Relaxed crystal structures

SrGaBO4 (I-4), relaxed in r2SCAN:
{"group": "I-4", "cell": {"a": 5.139, "c": 6.492}, "sites": [["B", "2a", 0, 0, 0], ["Sr", "2b", 0, 0, 0.5], ["Ga", "2c", 0, 0.5, 0.25], ["O", "8g", 0.129, 0.2039, 0.1277]]}

SrGaBO4 (Cc), relaxed in r2SCAN:
{"group": "Cc", "cell": {"a": 4.884, "b": 8.455, "c": 8.164, "beta": 89.57}, "sites": [["Sr", "4a", 0, 0.0043, 0.25], ["Ga", "4a", 0.9771, 0.3388, 0.0334], ["B", "4a", 0.9687, 0.6847, 0.9237], ["O", "4a", 0.8468, 0.5394, -0.0057], ["O", "4a", 0.7692, 0.1886, 0.9312], ["O", "4a", 0.3496, 0.3263, 0.0073], ["O", "4a", 0.8819, 0.3033, 0.2492]]}

Sr2Ga2B2O5(BO3)2 (C2), relaxed in r2SCAN:
{"group": "C2", "cell": {"a": 8.297, "b": 4.753, "c": 10.451, "beta": 82.09}, "sites": [["Sr", "4c", 0.9853, 0.98, 0.1703], ["Ga", "4c", 0.2768, 0.9892, 0.3638], ["B", "4c", 0.3235, 0.9539, 0.0447], ["B", "4c", 0.6086, 0.0023, 0.3762], ["O", "2a", 0, 0.3839, 0], ["O", "4c", 0.2117, 0.7668, 0.976], ["O", "4c", 0.2897, 0.8867, 0.1826], ["O", "4c", 0.477, 0.1593, 0.3567], ["O", "4c", 0.1054, 0.2228, 0.3527], ["O", "4c", 0.2425, 0.6234, 0.4195]]}

Sr2GaPaO6 (P21/c), relaxed in r2SCAN:
{"group": "P2_1/n", "cell": {"a": 5.791, "b": 5.805, "c": 8.188, "beta": 89.62}, "sites": [["Ga", "2a", 0, 0, 0], ["Pa", "2d", 0, 0, 0.5], ["Sr", "4e", 0.9927, 0.5278, 0.2484], ["O", "4e", 0.0692, 0.9859, 0.24], ["O", "4e", 0.7291, 0.7902, 0.0367], ["O", "4e", 0.2079, 0.7273, 0.9637]]}

Sr2Ga2B2O5(BO3)2 (P-1), relaxed in r2SCAN:
{"group": "P-1", "cell": {"a": 6.065, "b": 7.094, "c": 4.999, "alpha": 91.98, "beta": 103.94, "gamma": 78.08}, "sites": [["Sr", "2i", 0.3088, 0.3444, 0.2152], ["Ga", "2i", 0.789, 0.1351, 0.8171], ["B", "2i", 0.2826, 0.1009, 0.7161], ["B", "2i", 0.8505, 0.3797, 0.3604], ["O", "2i", 0.1363, 0.0743, 0.8847], ["O", "2i", 0.236, 0.0687, 0.443], ["O", "2i", 0.4655, 0.1879, 0.8366], ["O", "2i", 0.7137, 0.3244, 0.5084], ["O", "2i", 0.8408, 0.3517, 0.0887], ["O", "1g", 0, 0.5, 0.5]]}

Sr2GaTaO6 (R-3), relaxed in r2SCAN:
{"group": "R-3", "cell": {"a": 5.583, "c": 13.626}, "sites": [["Ga", "3a", 0, 0, 0], ["Ta", "3b", 0, 0, 0.5], ["Sr", "6c", 0, 0, 0.2498], ["O", "18f", 0.5314, -0.0002, 0.25]]}
